Relaxed point defects in BeSe (F-43m)

Each is one defect in a periodic cell, named by the atoms that it adds and removes. Nearby atoms may have rearranged, and its site needn't be the most stable one. Unless it was free, the lattice is the bulk crystal's, which may come from another functional.

Be in place of one Se atom (Be28Se26, charge -1, atomic moments summing to 0.5 μB), loosely relaxed in r2SCAN:
54
Lattice="-7.7441 0 7.7441 0 7.7441 7.7441 -7.7441 7.7441 0" pbc="T T T"
Be -5.156 2.596 2.586
Be -7.698 5.25 2.599
Be -2.604 5.152 2.569
Be -10.25 7.8 2.598
Be -5.268 7.819 2.668
Be -7.674 10.234 2.666
Se -3.886 3.868 3.909
Se -6.441 6.434 3.992
Se -9.063 9.057 3.989
Be -10.312 5.185 5.162
Be -7.759 7.739 5.241
Be -5.17 5.109 5.258
Be -10.39 10.329 5.257
Se -6.519 3.789 6.489
Se -9.059 6.441 6.507
Se -3.857 6.461 6.478
Se -11.708 8.979 6.494
Se -6.444 9.055 6.485
Se -9.036 11.64 6.476
Be -7.511 0.244 7.397
Be -5.844 1.912 7.548
Be -10.302 2.599 7.75
Be -7.774 5.114 7.795
Be -12.903 5.196 7.75
Be -10.383 7.725 7.799
Be -5.154 7.749 7.77
Be -7.749 10.344 7.77
Be -10.273 12.968 7.801
Se -6.451 6.442 9.031
Se -9.053 9.049 9.033
Se -3.848 9.052 9.037
Se -6.447 11.649 9.04
Se -11.595 11.651 9.018
Se -8.815 14.429 9.018
Se -9.029 3.827 9.091
Se -11.674 6.469 9.089
Be -14.534 8.706 9.21
Be -7.758 7.738 10.307
Be -10.358 10.387 10.306
Be -12.856 12.887 10.308
Se -9.053 6.444 11.591
Se -6.461 9.039 11.575
Se -11.632 9.066 11.604
Se -14.176 11.611 11.606
Se -9.035 11.679 11.559
Se -11.561 14.207 11.56
Be -5.125 7.709 12.835
Be -7.791 10.373 12.836
Be -7.746 5.131 12.862
Be -10.368 7.751 12.862
Be -12.9 10.342 12.92
Se -9.093 9.075 14.076
Se -14.167 14.151 14.075
Se -11.602 11.641 14.197
